Relaxed structures: amorphous Ge40As17Se43

A learned potential made each cell by melting and quenching, and DFT then relaxed it at 0 K.

A cell of the glass, with its volume free (As16Ge39Se42), relaxed in r2SCAN+rVV10:
97
Lattice="13.6658 0 0 0 13.6658 0 0 0 13.6658" pbc="T T T"
Ge 6.297 8.99 0.118
Ge 1.132 12.314 0.136
Ge 11.079 1.339 0.727
Se 8.027 0.504 0.786
Ge 3.33 5.133 0.785
Se 10.762 7.071 0.788
Se 5.718 4.847 0.88
Se 7.905 10.499 0.962
Ge 8.474 5.818 1.173
Ge 6.18 12.402 1.175
Ge 0.194 5.211 1.254
Ge 2.589 7.503 1.266
As 3.557 10.599 1.534
Se 12.826 13.167 1.459
Ge 2.085 1.766 1.928
Se 4.44 1.405 1.991
As 4.795 8.477 2.048
Ge 11.705 5.602 2.533
Se 1.975 4.033 2.692
Ge 9.92 8.598 2.724
As 1.411 10.398 2.818
Se 9.973 4.02 3.009
Ge 0.529 0.393 3.235
Se 7.836 7.245 3.222
As 10.535 0.75 3.629
Se 6.787 12.114 3.59
Se 10.812 12.005 3.99
As 2.067 12.384 4.214
Se 4.935 4.845 4.424
Se 11.423 7.124 4.405
As 12.652 1.753 4.515
Se 7.435 2.485 4.583
Se 1.203 6.59 4.69
Ge 9.229 5.745 4.782
Ge 1.818 8.915 4.757
Ge 6.501 0.269 4.996
Se 4.12 8.495 5.37
Ge 3.413 6.232 5.559
As 4.346 1.177 5.736
Se 8.289 9.526 5.827
Ge 9.555 11.49 5.94
Ge 9.719 1.637 5.953
Ge 0.496 12.137 6.123
Ge 5.698 3.321 6.176
Se 0.205 9.768 6.315
Ge 12.008 0.059 6.436
Se 1.456 2.611 6.541
Se 12.117 4.683 6.84
Se 8.158 13.383 6.753
Se 6.7 6.768 7.172
As 5.335 10.877 7.395
Se 3.367 5.837 7.941
Se 10.947 11.332 7.877
Ge 4.062 0.348 8.022
Ge 13.218 2.961 7.993
Se 10.469 7.686 8.005
Ge 7.527 9.959 8.108
Se 1.85 12.918 8.242
Ge 2.577 3.643 8.359
Ge 6.18 4.714 8.449
As 3.584 9.458 8.423
Se 8.69 3.843 8.478
Ge 10.54 5.366 8.532
Se 12.253 1.001 8.736
As 7.318 7.797 9.251
As 5.246 12.36 9.387
Se 4.139 2.262 9.466
Ge 9.055 11.542 9.468
Se 0.231 9.624 9.625
Ge 13.491 6.247 9.934
As 2.991 11.379 9.889
Se 0.781 3.75 9.953
Ge 11.655 8.183 10.108
Ge 5.07 8.467 10.18
Se 7.512 0.991 10.636
Ge 9.695 2.498 10.552
Se 11.385 5 10.707
Ge 12.218 11.576 11.011
Se 10.182 9.978 11.105
Se 3.97 6.649 11.227
As 1.391 0.229 11.787
Ge 0.865 9.074 11.842
Ge 6.084 5.42 12.024
As 5.019 10.175 12.006
Se 10.954 0.046 12.145
Ge 8.637 12.795 12.097
Se 3.8 13.626 12.241
Se 0.408 6.783 12.29
As 3.008 3.691 12.47
Se 8.775 3.667 12.652
Se 7.639 7.336 12.721
Ge 7.109 1.993 12.799
As 3.029 9.192 13.127
Se 13.08 10.503 13.181
Ge 4.623 2.019 13.303
Ge 1.314 2.138 13.298
Se 12.892 3.275 13.535

A cell of the glass, with its volume free (As18Ge41Se44), relaxed in r2SCAN+rVV10:
103
Lattice="14.1016 0 0 0 14.1016 0 0 0 14.1016" pbc="T T T"
Se 5.419 1.299 0.178
As 8.756 9.468 0.463
As 3.404 8.622 0.675
As 4.727 12 0.736
Ge 2.169 1.089 0.841
Se 11.79 6.538 0.752
Se 11.186 13.262 1.216
As 2.618 10.845 1.295
Ge 12.191 3.231 1.455
As 4.215 0.037 1.864
As 1.473 7.745 1.938
Ge 6.68 6.629 2
Ge 12.371 0.886 2.32
Ge 4.045 4.178 2.322
Ge 5.374 8.979 2.389
As 0.171 4.172 2.506
Se 0.591 0.202 2.753
Se 7.885 0.424 2.766
Se 6.504 4.137 2.814
Ge 10.6 6.075 2.893
Se 10.32 3.753 2.961
Se 8.687 7.408 3.222
Ge 9.903 13.351 3.235
Ge 2.783 6.184 3.301
Ge 1.731 9.689 3.456
Ge 1.076 2.349 3.893
Se 3.466 2.451 3.898
Se 5.192 11.028 3.897
Se 13.719 10.515 4.097
Se 4.668 7.341 4.167
Se 9.767 11.207 4.153
Se 11.37 0.686 4.485
Se 12.091 7.016 4.481
Ge 13.577 5.156 4.648
Ge 7.417 0.937 5.075
Ge 6.928 3.435 5.127
Ge 3.466 10.103 5.241
Se 5.226 14.054 5.201
Se 1.626 5.924 5.407
Ge 7.852 11.446 5.703
As 6.859 8.282 5.896
As 0.235 1.829 6.144
Se 8.701 4.731 6.088
Se 5.08 4.587 6.332
Se 2.296 12.016 6.292
As 12.663 3.662 6.395
Ge 0.102 10.99 6.389
Se 8.664 9.396 6.973
Se 12.72 12.709 6.977
Ge 6.986 6.072 7.094
Ge 4.868 9.199 7.098
Ge 8.482 13.789 7.06
Ge 4.691 0.374 7.478
Ge 3.967 2.805 7.777
Ge 1.521 3.109 7.822
Se 13.996 9.061 7.789
Se 10.351 1.107 8.108
Se 5.594 11.158 8.214
As 13.888 4.814 8.274
Se 6.843 0.945 8.383
Se 3.807 7.645 8.555
As 11.806 9.571 8.755
Ge 3.54 12.475 8.766
Ge 8.866 3.048 9.096
Ge 12.429 11.909 9.2
Se 7.368 6.074 9.398
Se 10.704 4.651 9.5
Se 1.367 1.452 9.551
As 8.471 12.313 9.591
As 12.654 3.332 9.91
Ge 10.634 13.463 9.871
Se 4.696 3.307 10.027
Ge 5.622 7.634 10.15
Se 0.478 12.12 10.153
As 8.844 10.021 10.341
Ge 2.926 5.115 10.796
Se 5.118 13.61 10.94
Ge 12.152 9.103 11.191
Ge 6.505 9.726 11.189
Ge 3.106 1.732 11.31
Ge 8.883 1.774 11.386
Ge 7.549 13.71 11.411
Se 10.628 7.271 11.459
Se 3.361 10.412 11.514
Se 10.991 0.626 11.825
Se 0.216 8.326 11.767
Ge 1.036 10.553 11.899
Se 13.519 4.249 11.995
Se 4.527 6.569 11.975
Ge 6.799 4.197 12.405
Ge 9.319 10.783 12.612
Se 11.729 10.996 12.62
Ge 3.78 12.516 12.632
Se 2.533 3.838 12.937
As 1.633 13.698 12.998
Ge 11.401 4.311 13.263
As 6.79 8.456 13.374
Se 8.429 2.69 13.528
Se 8.044 12.609 13.469
Se 7.938 6.166 13.75
Ge 9.975 7.569 13.695
Ge 4.731 3.625 14.037
As 0.651 11.715 14.062

A cell of the glass, with its volume free (As16Ge39Se42), relaxed in r2SCAN+rVV10:
97
Lattice="13.7611 0 0 0 13.7611 0 0 0 13.7611" pbc="T T T"
As 6.329 13.616 0.04
Ge 0.096 4.144 0.467
Ge 0.3 13.341 0.621
Se 11.236 9.333 0.737
Ge 7.068 11.141 0.692
Ge 7.407 4.767 0.804
Ge 10.507 5.364 0.821
Ge 3.887 4.934 1.013
Ge 4.2 13.313 1.208
As 2.136 3.158 1.434
Se 10.362 12.465 1.531
As 7.528 1.394 1.553
As 11.047 2.153 1.825
Se 3.422 11.079 1.874
As 12.18 4.272 2.232
Se 8.859 6.015 2.348
Se 6.245 8.27 2.337
Se 0.459 8.351 2.395
Ge 2.65 7.222 2.561
Ge 8.626 13.428 2.93
Se 0.209 13.087 2.986
As 5.23 4.546 3.137
Ge 5.88 2.198 3.237
Ge 4.19 9.092 3.26
Se 4.025 0.585 3.397
Ge 12.223 0.877 3.539
Se 1.465 3.91 3.606
As 6.991 11.732 3.655
Se 10.892 8.175 4.387
Ge 13.282 8.086 4.506
As 10.663 10.775 4.575
As 10.349 13.579 4.702
As 3.51 4.194 4.934
Ge 2.631 6.56 5.039
Ge 5.7 13.261 5.103
Se 12.796 2.223 5.431
Se 6.644 1.659 5.484
Ge 8.364 10.931 5.566
Se 0.277 10.072 5.675
Se 9.165 3.698 5.79
Se 0.315 6.228 5.794
Se 7.786 7.08 5.787
Ge 4.721 9.579 5.78
Ge 11.37 4.972 5.991
Se 2.523 1.29 6.183
As 2.06 12.722 6.157
Ge 10.602 1.696 6.345
Ge 7.032 9.134 6.594
Ge 11.886 10.583 6.684
Ge 4.314 11.891 6.717
Ge 10.092 7.062 6.786
Se 3.43 7.921 7.023
Se 8.292 12.695 7.212
Ge 5.408 4.174 7.635
Ge 0.92 8.498 7.868
Se 12.291 12.571 7.934
Ge 7.979 4.07 7.979
Se 11.056 8.898 8.136
Se 1.932 4.134 8.168
Se 12.052 4.197 8.276
Ge 0.926 12.467 8.319
Ge 2.853 1.939 8.446
Ge 11.201 1.836 8.806
Se 5.148 2.129 9.036
Se 8.84 6.102 9
Se 7.305 9.272 8.973
Ge 7.163 11.623 9.013
Se 4.847 12.249 9.017
Se 1.482 10.449 9.39
Se 8.9 2.474 9.553
Se 5.165 5.92 9.638
Se 1.301 0.624 9.731
Ge 2.915 5.239 10.038
Se 1.645 7.241 10.265
Ge 10.403 4.697 10.357
Se 8.049 12.706 10.936
Ge 13.456 5.776 10.959
Se 11.493 7.418 11.012
Ge 6.483 4.574 11.309
As 10.322 11.924 11.377
Se 2.767 3.561 11.711
Se 10.683 0.479 11.934
As 2.176 12.023 11.999
Se 13.125 2.856 12.348
As 5.914 10.21 12.461
Se 7.188 6.604 12.774
As 4.846 3.459 12.916
Se 9.347 3.877 13.143
Se 0.105 11.338 13.072
Ge 3.607 10.383 13.238
As 2.446 0.367 13.441
Se 0.18 6.462 13.41
Ge 11.556 7.252 13.378
Se 3.256 7.974 13.399
Ge 9.513 10.931 13.606
Ge 12.213 1.092 13.687
Ge 5.63 8.156 13.739

A cell of the glass, with its volume free (As18Ge41Se44), relaxed in r2SCAN+rVV10:
103
Lattice="13.932 0 0 0 13.932 0 0 0 13.932" pbc="T T T"
Se 2.263 7.437 0.231
Se 0.362 0.318 0.288
Ge 10.142 0.369 0.419
As 7.58 7.827 0.393
As 7.915 10.265 0.479
As 3.485 1.221 0.845
Ge 10.491 5.357 0.829
Ge 4.925 3.147 1.245
Ge 13.229 9.42 1.244
Ge 0.219 7.062 1.425
Se 1.221 10.905 1.41
As 4.715 12.29 1.422
As 5.552 9.942 1.627
Se 10.957 12.395 1.617
Ge 6.786 13.76 1.821
Se 10.535 2.194 1.868
Ge 2.968 9.078 1.875
Se 13.922 3.394 2.099
Ge 2.201 2.533 2.528
Se 6.635 2.126 2.557
Ge 12.651 1.26 2.809
Se 3.636 4.401 2.831
Ge 8.428 7.681 2.802
Se 10.616 6.792 2.86
Ge 13.597 12.014 3.235
Se 12.284 9.863 3.483
Ge 1.1 5.95 3.648
Se 8.303 13.189 3.561
As 8.599 9.963 3.807
Se 2.641 7.927 4
Ge 6.15 9.98 3.997
Se 6.904 6.293 4.081
Se 1.963 1.007 4.357
Se 12.361 2.612 5.112
Ge 0.185 8.974 5.166
Se 1.346 11.618 5.171
Se 5.231 11.875 5.166
Ge 7.011 0.391 5.375
Se 13.155 6.462 5.365
Se 8.944 2.159 5.461
Ge 5.911 7.997 5.473
Se 11.559 12.818 5.499
Ge 0.702 2.351 5.909
As 9.375 9.033 5.972
Se 2.126 4.23 6.168
Ge 3.238 10.506 6.468
Ge 11.002 1.145 6.704
Se 4.382 6.746 6.84
Ge 10.656 10.995 6.928
Ge 2.29 8.034 7.115
Ge 13.739 12.106 7.148
Ge 0.798 5.994 7.197
Se 12.757 9.728 7.238
Se 5.525 3.296 7.314
As 7.345 8.85 7.313
Se 8.09 12.687 7.251
Ge 7.842 3.202 7.358
Ge 6.226 11.102 7.381
Ge 4.535 0.998 7.542
As 8.589 5.545 7.541
Se 10.825 4.807 7.829
Se 0.305 1.385 8.008
Se 2.698 12.25 8.104
Ge 2.476 1.833 9.08
Se 10.826 11.805 9.212
As 8.563 2.049 9.364
As 10.849 2.938 9.402
As 13.819 5.413 9.429
Se 10.705 7.929 9.403
Ge 4.683 11.765 9.42
Se 2.46 8.481 9.569
Se 5.624 0.106 9.723
As 7.584 6 9.821
Ge 4.852 7.784 9.913
Ge 8.212 13.01 9.876
Ge 1.757 4.012 10.24
Se 4.047 5.183 10.187
Se 7.541 10.573 10.359
Se 0.081 13.275 10.488
Ge 11.406 9.844 10.607
Ge 7.447 3.733 10.735
As 2.338 0.067 10.923
Ge 9.709 6.413 10.98
Ge 0.829 7.183 11.096
Se 13.554 9.425 11.44
As 5.096 3.446 11.537
As 10.861 4.268 11.524
Ge 3.345 10.964 11.644
Se 11.078 0.553 12.165
Se 4.78 8.9 12.287
Se 10.091 10.644 12.447
Ge 6.471 10.675 12.469
Ge 12.986 13.116 12.616
Se 8.88 3.575 12.664
As 1.633 3.953 12.688
Ge 1.965 1.565 12.876
As 4.972 12.564 12.886
Se 9.76 7.368 13.274
Ge 13.178 3.459 13.483
Se 5.595 4.716 13.522
Se 7.912 13.845 13.635
Se 12.758 5.98 13.664
Ge 12.011 11.11 13.772

A cell of the glass, with its volume free (As16Ge39Se42), relaxed in r2SCAN+rVV10:
97
Lattice="13.7845 0 0 0 13.7845 0 0 0 13.7845" pbc="T T T"
As 11.565 5.916 0.579
Ge 8.766 9.726 0.557
Se 4.33 13.69 0.579
Ge 1.501 8.241 1.123
Ge 0.12 0.65 1.323
Ge 5.528 3.721 1.406
Ge 12.71 7.983 1.53
Se 13.492 4.636 1.682
Ge 4.005 6.885 1.688
Se 11.315 9.993 1.65
As 6.426 5.962 1.816
Se 10.163 0.371 1.934
Se 3.214 3.433 2.116
Se 7.21 12.309 2.193
Se 5.059 9.137 2.263
Se 1.495 12.674 2.317
Ge 5.605 0.267 2.59
Se 6.902 2.261 2.714
As 12.178 0.885 3.093
Se 9.864 4.432 3.102
Se 8.694 8.03 3.105
Ge 11.988 3.351 3.264
Se 13.153 7.281 3.835
Ge 10.328 9.656 3.846
Ge 6.578 8.553 4.041
Ge 3.651 6.703 4.218
Ge 4.023 10.543 4.245
Ge 2.18 13.549 4.391
Ge 3.044 3.19 4.477
Se 1.081 1.827 4.769
Se 9.431 11.588 4.781
As 4.63 13.685 4.85
Se 5.973 6.461 5.097
Ge 10.301 4.882 5.418
Se 2.301 5.204 5.45
As 11.912 8.569 5.387
Se 6.217 10.4 5.44
Se 10.084 0.966 5.545
Se 12.489 3.961 5.52
Se 2.864 8.624 5.514
As 5.01 2.209 5.6
Se 1.297 11.924 5.91
Ge 11.427 12.635 5.933
As 10.021 7.166 6.27
Se 8.592 3.817 6.751
Ge 8.367 0.172 7.3
Ge 6.696 7.696 7.364
Ge 4.254 8.227 7.62
As 9.99 2.114 7.703
Ge 4.041 1.784 7.874
Ge 9.846 10.089 7.906
Se 1.962 3.103 8.03
Ge 1.37 13.144 7.986
Ge 0.056 1.495 8.167
As 0.101 9.679 8.176
Se 13.345 5.691 8.263
Se 10.291 12.5 8.28
Ge 11.242 6.78 8.407
As 3.805 13.189 8.433
Se 6.545 5.676 8.761
As 2.829 6.545 8.769
Se 3.8 10.053 9.11
As 5.795 2.613 9.415
As 11.805 9.026 9.351
Se 6.96 12.451 9.374
Se 8.124 9.101 9.451
Se 0.229 11.676 9.532
Ge 1.91 8.676 9.555
Se 10.216 5.447 10.058
Ge 4.705 5.965 10.23
Ge 12.578 4.654 10.348
Ge 1.606 3.595 10.497
Ge 11.992 2.146 10.646
Ge 6.002 0.458 10.687
Se 0.555 1.287 10.724
Se 3.735 13.465 10.859
As 4.194 3.65 11.035
Ge 7.73 10.86 10.979
Ge 9.692 13.619 11.419
As 12.305 8.731 11.807
Ge 0.991 8.856 11.813
Se 5.181 7.404 12.072
Se 9.802 11.171 12.111
Ge 12.81 6.31 12.221
Se 7.702 4.253 12.322
As 7.575 0.628 12.578
Se 6.093 10.518 12.696
Se 1.432 6.631 12.84
Ge 5.814 2.783 12.89
Se 9.072 7.644 13.025
Se 11.751 2.69 13.127
Ge 7.028 6.319 13.248
Ge 10.99 0.346 13.485
Se 1.928 10.221 13.46
Se 13.01 12.911 13.492
Ge 0.427 2.868 13.728
Ge 6.408 12.647 13.765

A cell of the glass, with its volume free (As18Ge41Se44), relaxed in r2SCAN+rVV10:
103
Lattice="14.0631 0 0 0 14.0631 0 0 0 14.0631" pbc="T T T"
Se 8.69 1.599 0.097
Se 10.256 4.804 0.06
Se 4.032 9.807 0.114
Se 8.525 11.66 0.229
Se 5.192 13.608 0.224
Ge 11.555 8.918 0.375
Se 2.863 6.322 0.958
Ge 4.811 7.712 1.04
Se 13.746 3.188 1.14
Ge 3.856 4.208 1.419
Se 9.666 8.182 1.546
Se 0.543 11.167 1.47
Se 6.228 4.275 1.589
Se 11.64 0.409 1.712
Ge 0.141 0.742 1.97
Ge 12.392 10.603 2.023
As 8.528 11.85 2.661
Ge 10.936 12.455 2.836
Se 7.71 14.046 3.042
Se 10.676 4.394 3.213
Se 3.583 13.841 3.171
Ge 13.006 3.977 3.346
Ge 11.227 7.187 3.294
Se 5.614 7.649 3.279
Se 2.955 3.434 3.485
Se 13.985 6.153 3.665
Se 12.735 9.353 4.007
Ge 11.033 1.491 4.111
Se 2.316 9.422 4.268
Ge 5.721 13.621 4.338
Ge 2.076 5.437 4.439
Ge 3.608 7.464 4.598
Se 0.32 12.441 4.623
As 13.516 2.056 4.803
Se 7.738 4.653 4.815
Se 5.991 11.28 4.93
Ge 2.53 13.074 5.171
Se 10.949 13.162 5.162
Se 9.747 7.598 5.274
Ge 10.581 9.968 5.268
Ge 3.716 10.959 5.49
Ge 5.676 1.68 5.667
Ge 10.055 4.936 5.694
Se 8.071 1.286 6.487
Se 1.835 4.352 6.631
Ge 13.055 12.954 6.616
Ge 6.923 5.548 6.806
Se 12.38 2.669 6.856
Ge 4.355 7.347 6.94
Se 6.705 7.934 6.863
Se 12.223 10.507 7.238
As 2.447 0.298 7.294
Se 4.709 5.018 7.412
Se 12.815 6.616 7.442
As 4.914 0.202 7.568
Ge 13.797 4.454 7.687
Ge 3.349 10.56 7.848
Se 8.494 10.813 7.923
Ge 7.869 13.222 8.245
As 2.558 8.286 8.351
As 1.622 12.254 8.41
Se 8.363 4.67 8.514
Ge 7.84 2.306 8.681
Se 10.307 13.823 8.662
Ge 10.596 11.352 8.833
Se 5.367 2.109 9.14
Se 9.809 8.004 9.174
Ge 11.66 6.528 9.535
As 4.827 10.976 9.782
Ge 0.41 4.123 10.105
As 13.861 9.462 10.175
Se 1.765 2.205 10.333
As 10.945 4.249 10.266
As 5.919 7.236 10.364
Ge 3.959 8.722 10.394
Ge 9.335 1.222 10.605
As 2.839 12.291 10.576
Se 13.307 13.768 10.608
Se 1.447 6.187 10.791
Ge 5.009 0.326 10.869
Ge 11.867 10.706 10.916
Se 7.467 13.598 11.197
Ge 13.373 7.246 11.335
Ge 9.086 7.638 11.423
As 7.204 4.096 11.604
Ge 1.383 10.601 11.661
As 12.757 4.451 11.858
Ge 9.409 5.193 11.981
As 6.973 8.721 12.046
Ge 0.088 1.514 12.061
As 5.364 5.629 12.176
Se 10.343 9.57 12.444
As 12.059 12.699 12.355
As 2.639 8.688 12.544
Ge 4.918 1.6 13.032
Ge 0.174 11.975 13.33
Ge 11.756 2.791 13.483
Se 3.048 2.897 13.662
Ge 6.805 2.981 13.715
Ge 7.468 13.67 13.673
Se 1.313 14.06 13.738
As 6.765 6.895 13.795
Se 13.38 7.557 13.819
